Relaxed structures from a DFT study of these cases:
- Mo in place of one Cu atom in the top plane of the Cu(100) surface
- Mo in place of one Cu atom 1.8 Å below the Cu(100) surface
- Mo in place of one Cu atom 3.6 Å below the Cu(100) surface
- Mo in place of one Cu atom 5.4 Å below the Cu(100) surface

They can include metastable forms, forms that only their symmetry keeps from distorting, and reference structures, such as a clean host or a free molecule. Many lattices were held, and may come from another functional. Learned potentials proposed many of the starting structures, and made any amorphous part.

A slab (62 Cu and 1 Mo atoms), relaxed in rev-vdW-DF2 with the first 18 atoms held:
63
Lattice="7.6515 0 0 0 7.6515 0 0 0 24.3" pbc="T T F"
Cu 1.275 1.275 5.5
Cu 3.826 1.275 5.5
Cu 6.376 1.275 5.5
Cu 1.275 3.826 5.5
Cu 3.826 3.826 5.5
Cu 6.376 3.826 5.5
Cu 1.275 6.376 5.5
Cu 3.826 6.376 5.5
Cu 6.376 6.376 5.5
Cu 0 0 7.303
Cu 2.55 0 7.303
Cu 5.101 0 7.303
Cu 0 2.55 7.303
Cu 2.55 2.55 7.303
Cu 5.101 2.55 7.303
Cu 0 5.101 7.303
Cu 2.55 5.101 7.303
Cu 5.101 5.101 7.303
Cu 1.272 1.272 9.112
Cu 3.829 1.273 9.112
Cu 6.376 1.276 9.115
Cu 1.273 3.829 9.112
Cu 3.829 3.829 9.112
Cu 6.376 3.826 9.115
Cu 1.276 6.376 9.115
Cu 3.826 6.376 9.115
Cu 6.376 6.376 9.11
Cu 0 0 10.927
Cu 5.101 0 10.928
Cu 2.55 2.55 10.902
Cu 5.102 2.55 10.923
Cu 7.65 2.55 10.923
Cu 0 5.101 10.928
Cu 2.55 5.102 10.923
Cu 5.1 5.1 10.928
Cu 2.55 7.65 10.923
Cu 1.283 1.284 12.725
Cu 3.817 1.284 12.725
Cu 6.376 1.277 12.733
Cu 1.284 3.817 12.725
Cu 3.816 3.817 12.726
Cu 6.375 3.823 12.734
Cu 1.277 6.376 12.733
Cu 3.823 6.376 12.734
Cu 6.375 6.375 12.729
Cu 0.004 0.004 14.528
Cu 2.549 0.011 14.538
Cu 5.098 0.004 14.528
Cu 0.011 2.549 14.538
Cu 5.095 2.549 14.538
Cu 0.003 5.098 14.528
Cu 2.549 5.095 14.538
Cu 5.097 5.097 14.528
Cu 2.551 2.552 14.573
Cu 1.266 1.266 16.325
Cu 3.841 1.265 16.324
Cu 6.378 1.297 16.318
Cu 1.265 3.841 16.324
Cu 3.84 3.841 16.324
Cu 6.377 3.8 16.317
Cu 1.297 6.378 16.318
Cu 3.8 6.378 16.317
Mo 6.375 6.375 16.382

A slab (62 Cu and 1 Mo atoms), relaxed in rev-vdW-DF2 with the first 18 atoms held:
63
Lattice="7.6515 0 0 0 7.6515 0 0 0 24.3" pbc="T T F"
Cu 1.275 1.275 5.5
Cu 3.826 1.275 5.5
Cu 6.376 1.275 5.5
Cu 1.275 3.826 5.5
Cu 3.826 3.826 5.5
Cu 6.376 3.826 5.5
Cu 1.275 6.376 5.5
Cu 3.826 6.376 5.5
Cu 6.376 6.376 5.5
Cu 0 0 7.303
Cu 2.55 0 7.303
Cu 5.101 0 7.303
Cu 0 2.55 7.303
Cu 2.55 2.55 7.303
Cu 5.101 2.55 7.303
Cu 0 5.101 7.303
Cu 2.55 5.101 7.303
Cu 5.101 5.101 7.303
Cu 1.276 1.276 9.11
Cu 3.826 1.271 9.105
Cu 6.376 1.276 9.11
Cu 1.276 3.824 9.111
Cu 3.826 3.83 9.105
Cu 6.375 3.824 9.111
Cu 1.27 6.376 9.116
Cu 3.826 6.376 9.114
Cu 6.381 6.376 9.116
Cu 0 0.019 10.927
Cu 2.555 0.009 10.92
Cu 5.097 0.009 10.92
Cu 0 2.549 10.914
Cu 2.562 2.549 10.911
Cu 5.09 2.549 10.911
Cu 0 5.082 10.927
Cu 2.555 5.091 10.92
Cu 5.097 5.091 10.92
Cu 1.292 1.312 12.732
Cu 6.359 1.313 12.732
Cu 1.292 3.785 12.732
Cu 6.359 3.785 12.732
Cu 1.292 6.375 12.677
Cu 3.826 6.374 12.722
Cu 6.36 6.375 12.677
Cu 3.826 1.294 12.755
Cu 3.826 3.802 12.755
Cu 0 0.011 14.382
Cu 0 5.088 14.382
Cu 2.544 5.116 14.498
Cu 5.108 5.116 14.498
Cu 2.544 7.632 14.499
Cu 5.108 7.632 14.499
Cu 0 2.549 14.676
Cu 2.558 2.548 14.67
Cu 5.095 2.548 14.67
Cu 1.279 1.054 16.35
Cu 3.826 1.064 16.342
Cu 6.374 1.053 16.349
Cu 1.279 4.044 16.349
Cu 3.826 4.033 16.343
Cu 6.374 4.044 16.349
Mo 0.002 6.375 16.475
Cu 2.56 6.374 16.666
Cu 5.095 6.374 16.666

A slab (62 Cu and 1 Mo atoms), relaxed in rev-vdW-DF2 with the first 18 atoms held:
63
Lattice="7.6515 0 0 0 7.6515 0 0 0 24.3" pbc="T T F"
Cu 1.275 1.275 5.5
Cu 3.826 1.275 5.5
Cu 6.376 1.275 5.5
Cu 1.275 3.826 5.5
Cu 3.826 3.826 5.5
Cu 6.376 3.826 5.5
Cu 1.275 6.376 5.5
Cu 3.826 6.376 5.5
Cu 6.376 6.376 5.5
Cu 0 0 7.303
Cu 2.55 0 7.303
Cu 5.101 0 7.303
Cu 0 2.55 7.303
Cu 2.55 2.55 7.303
Cu 5.101 2.55 7.303
Cu 0 5.101 7.303
Cu 2.55 5.101 7.303
Cu 5.101 5.101 7.303
Cu 1.275 1.275 9.116
Cu 3.826 1.276 9.117
Cu 6.377 1.275 9.116
Cu 1.276 3.826 9.117
Cu 3.826 3.826 9.096
Cu 6.376 3.826 9.117
Cu 1.275 6.377 9.116
Cu 3.826 6.376 9.117
Cu 6.377 6.377 9.116
Cu 0 0 10.931
Cu 2.55 0 10.93
Cu 5.101 0 10.93
Cu 0 2.55 10.93
Cu 2.555 2.556 10.916
Cu 5.096 2.556 10.916
Cu 0 5.102 10.93
Cu 2.555 5.096 10.916
Cu 5.096 5.096 10.916
Cu 1.294 1.294 12.732
Cu 3.826 1.282 12.744
Cu 6.358 1.294 12.732
Cu 1.281 3.826 12.744
Cu 3.826 3.826 12.74
Cu 6.37 3.826 12.743
Cu 1.294 6.358 12.732
Cu 3.826 6.37 12.743
Cu 6.358 6.358 12.732
Mo 0 0 14.617
Cu 2.568 0 14.562
Cu 5.083 0.001 14.562
Cu -0.001 2.568 14.562
Cu 2.554 2.555 14.573
Cu 5.096 2.555 14.573
Cu 0 5.083 14.561
Cu 2.555 5.097 14.573
Cu 5.097 5.097 14.573
Cu 3.825 1.282 16.333
Cu 1.281 3.827 16.333
Cu 6.37 3.826 16.333
Cu 3.827 6.371 16.333
Cu 1.296 1.297 16.393
Cu 6.355 1.296 16.393
Cu 3.825 3.827 16.354
Cu 1.297 6.356 16.393
Cu 6.356 6.355 16.394

A slab (62 Cu and 1 Mo atoms), relaxed in rev-vdW-DF2 with the first 18 atoms held:
63
Lattice="7.6515 0 0 0 7.6515 0 0 0 24.3" pbc="T T F"
Cu 1.275 1.275 5.5
Cu 3.826 1.275 5.5
Cu 6.376 1.275 5.5
Cu 1.275 3.826 5.5
Cu 3.826 3.826 5.5
Cu 6.376 3.826 5.5
Cu 1.275 6.376 5.5
Cu 3.826 6.376 5.5
Cu 6.376 6.376 5.5
Cu 0 0 7.303
Cu 2.55 0 7.303
Cu 5.101 0 7.303
Cu 0 2.55 7.303
Cu 2.55 2.55 7.303
Cu 5.101 2.55 7.303
Cu 0 5.101 7.303
Cu 2.55 5.101 7.303
Cu 5.101 5.101 7.303
Cu 1.275 1.275 9.121
Cu 3.827 1.275 9.112
Cu 6.373 1.275 9.111
Cu 1.275 3.827 9.112
Cu 3.836 3.836 9.11
Cu 6.366 3.836 9.11
Cu 1.275 6.373 9.111
Cu 3.836 6.366 9.11
Cu 6.365 6.366 9.109
Cu 2.572 2.572 10.907
Cu 5.1 2.551 10.938
Cu 7.625 2.572 10.906
Cu 2.551 5.1 10.938
Cu 7.649 5.1 10.938
Cu 2.572 7.625 10.906
Cu 5.1 7.649 10.938
Cu 7.626 7.626 10.905
Cu 5.101 5.101 10.951
Mo 1.273 1.273 12.715
Cu 3.846 1.274 12.77
Cu 6.354 1.274 12.77
Cu 1.274 3.846 12.77
Cu 3.822 3.822 12.77
Cu 6.377 3.822 12.77
Cu 1.274 6.354 12.77
Cu 3.822 6.377 12.77
Cu 6.377 6.377 12.77
Cu 5.1 0.003 14.599
Cu 5.099 2.545 14.598
Cu 2.558 2.559 14.61
Cu 7.638 2.559 14.611
Cu 0.003 5.1 14.599
Cu 2.545 5.1 14.598
Cu 5.101 5.101 14.589
Cu 2.559 7.638 14.611
Cu 7.638 7.638 14.612
Cu 1.273 1.273 16.366
Cu 3.813 1.276 16.367
Cu 6.382 1.275 16.369
Cu 1.275 3.813 16.367
Cu 3.829 3.829 16.356
Cu 6.371 3.829 16.358
Cu 1.275 6.382 16.369
Cu 3.83 6.371 16.358
Cu 6.371 6.371 16.36

A slab (62 Cu and 1 Mo atoms), relaxed in rev-vdW-DF2 with the first 18 atoms held:
63
Lattice="7.6515 0 0 0 7.6515 0 0 0 24.3" pbc="T T F"
Cu 1.275 1.275 5.5
Cu 3.826 1.275 5.5
Cu 6.376 1.275 5.5
Cu 1.275 3.826 5.5
Cu 3.826 3.826 5.5
Cu 6.376 3.826 5.5
Cu 1.275 6.376 5.5
Cu 3.826 6.376 5.5
Cu 6.376 6.376 5.5
Cu 0 0 7.303
Cu 2.55 0 7.303
Cu 5.101 0 7.303
Cu 0 2.55 7.303
Cu 2.55 2.55 7.303
Cu 5.101 2.55 7.303
Cu 0 5.101 7.303
Cu 2.55 5.101 7.303
Cu 5.101 5.101 7.303
Cu 1.291 1.291 9.106
Cu 3.826 1.278 9.128
Cu 6.36 1.291 9.106
Cu 1.278 3.826 9.128
Cu 3.826 3.826 9.123
Cu 6.374 3.826 9.128
Cu 1.291 6.361 9.106
Cu 3.826 6.374 9.128
Cu 6.36 6.361 9.106
Mo 0 0 10.961
Cu 2.57 0.001 10.954
Cu 5.081 0 10.954
Cu 0 2.57 10.954
Cu 2.552 2.553 10.953
Cu 5.099 2.552 10.953
Cu 0 5.082 10.954
Cu 2.552 5.1 10.953
Cu 5.099 5.1 10.953
Cu 1.294 1.295 12.806
Cu 3.825 1.281 12.781
Cu 6.356 1.295 12.806
Cu 1.28 3.826 12.781
Cu 3.825 3.827 12.784
Cu 6.371 3.826 12.781
Cu 1.294 6.358 12.806
Cu 3.825 6.372 12.781
Cu 6.356 6.358 12.806
Cu -0.001 0.001 14.594
Cu 2.557 0.001 14.608
Cu 5.093 0.001 14.607
Cu 2.556 2.558 14.616
Cu 5.093 2.558 14.616
Cu 7.65 2.559 14.608
Cu -0.001 5.095 14.607
Cu 2.557 5.096 14.616
Cu 5.094 5.095 14.616
Cu 1.274 1.276 16.359
Cu 3.825 1.281 16.369
Cu 6.376 1.276 16.359
Cu 1.279 3.827 16.369
Cu 3.825 3.827 16.401
Cu 6.371 3.827 16.369
Cu 1.274 6.378 16.359
Cu 3.826 6.373 16.369
Cu 6.377 6.378 16.359
